Relaxed structures from a DFT study of As on Si's site next to Ga on Si's site in SiO2 (P3221)

They can include metastable forms, forms that only their symmetry keeps from distorting, and reference structures, such as a clean host or a free molecule. Many lattices were held, and may come from another functional. Learned potentials proposed many of the starting structures, and made any amorphous part.

A supercell with the defect (1 As, 1 Ga, 96 O and 46 Si atoms), relaxed in r2SCAN:
144
Lattice="-12.2981 4.2602 0 -2.4596 -12.7805 0 7.3788 4.2602 10.8321" pbc="T T T"
Si -13.427 -6.259 0.008
Si -8.541 -6.275 0.013
Si -8.54 2.265 0.008
O -4.628 -10.271 0.633
O -11.964 -6.067 0.65
O -9.515 -1.763 0.645
O -4.608 -1.748 0.62
O -12.008 2.58 0.62
O -7.083 -6.022 0.653
O -2.172 -5.992 0.66
O -7.085 2.479 0.659
O -7.05 -2.529 1.147
O -2.156 -11.017 1.154
O -9.524 -6.854 1.16
O -4.618 -6.769 1.164
O -2.147 -2.479 1.155
O -11.992 -2.416 1.169
O -9.551 1.808 1.191
O -4.62 1.758 1.164
Si -3.618 -10.768 1.788
Si -10.977 -6.599 1.811
Si -6.075 -6.524 1.813
Si -1.16 -6.533 1.788
Si -8.511 -2.311 1.796
Si -3.613 -2.239 1.794
Si -6.074 1.985 1.824
Si -11.017 2.067 1.77
O -11.576 0.596 2.293
O -11.555 -7.977 2.436
O -9.018 -3.724 2.381
O -4.13 -3.623 2.439
O -1.67 0.63 2.449
O -6.592 -7.909 2.455
O -1.662 -7.901 2.45
O -6.584 0.599 2.476
O -3.553 -9.645 2.948
O -10.888 -5.497 2.975
O -5.984 -5.405 2.975
O -1.183 -5.409 3.02
O -8.437 -1.196 2.967
O 1.311 -1.187 3.025
O -3.542 -1.121 2.963
O -6.008 3.115 2.982
Si -7.545 -8.504 3.618
Si -2.61 -8.522 3.613
Si -10.016 -4.261 3.553
Si -5.052 -4.255 3.611
As -0.183 -4.192 3.628
Si -7.52 -0.047 3.632
Si -2.635 0.046 3.604
Si -10.013 4.227 3.635
O -11 -3.094 4.013
O -1.23 -2.956 4.129
O -8.479 -7.339 4.229
O -3.578 1.197 4.219
O -3.533 -7.37 4.254
O -5.993 -3.13 4.276
O -8.472 1.102 4.252
O 1.352 1.112 4.274
O -1.686 -9.16 4.767
O -4.079 -4.861 4.753
O -9.096 -4.831 4.772
O -6.579 -0.643 4.804
O -1.715 -0.534 4.816
O -9.07 3.599 4.782
O -4.159 3.679 4.804
O 0.78 -4.599 4.902
Si -8.548 -6.214 5.395
Si -3.579 -6.245 5.418
Si -6.028 -2.015 5.448
Si -1.174 -1.912 5.434
Si -8.537 2.215 5.421
Si 1.293 2.247 5.428
Si -3.629 2.285 5.418
Ga 1.396 -6.299 5.466
O -7.079 -5.985 6.029
O -2.113 -6.016 6.047
O -4.533 -1.753 6.012
O 0.322 -1.778 5.995
O -9.247 -1.656 6.022
O -7.082 2.473 6.065
O -2.163 2.49 6.058
O 2.756 2.481 6.051
O -4.61 -6.724 6.568
O -2.116 -2.494 6.597
O 2.759 -2.539 6.588
O -4.614 1.756 6.582
O 0.29 1.76 6.601
O -7.067 6.033 6.568
O -6.908 -2.535 6.701
O 0.319 -6.852 6.784
Si -6.079 -6.494 7.193
Si -8.42 -2.26 7.24
Si -3.595 -2.263 7.223
Si 1.293 -2.288 7.202
Si -6.072 1.992 7.231
Si -1.177 1.982 7.237
Si 3.77 2 7.212
Si -1.159 -6.545 7.264
O -4.121 -3.652 7.845
O 0.737 -3.655 7.842
O -9.045 -3.639 7.826
O -4.143 4.897 7.826
O -1.809 -7.9 7.861
O -6.573 0.608 7.884
O -1.689 0.587 7.869
O 3.262 0.606 7.851
O 1.355 -1.141 8.342
O -6.016 -5.391 8.375
O -1.175 -5.4 8.425
O -3.555 -1.157 8.4
O -5.999 3.124 8.386
O -1.147 3.075 8.426
O 3.826 3.121 8.371
O 3.923 -5.476 8.487
Si 2.298 -8.492 8.983
Si -5.068 -4.253 9.012
Si -0.193 -4.27 9.018
Si -2.624 -0.011 9.049
Si 2.302 -0.007 8.997
Si -0.217 4.24 9.049
Si -5.055 4.276 9.005
Si -7.483 -0.016 9.067
O -1.094 -3.09 9.645
O 1.378 1.147 9.638
O 1.362 -7.368 9.657
O -5.994 -3.104 9.661
O 3.857 -3.134 9.684
O -3.56 1.141 9.682
O -5.988 5.414 9.669
O -1.158 5.363 9.724
O -4.133 -4.879 10.177
O 0.757 -4.871 10.183
O -6.519 -0.575 10.242
O -1.707 -0.623 10.231
O 3.222 -0.635 10.17
O 0.763 3.638 10.187
O -4.095 3.667 10.157
O 5.685 3.668 10.161
Si 1.29 -6.253 10.82
Si 3.754 -2.003 10.829
Si -3.591 2.287 10.822
Si 1.311 2.258 10.812
Si 6.21 2.296 10.804
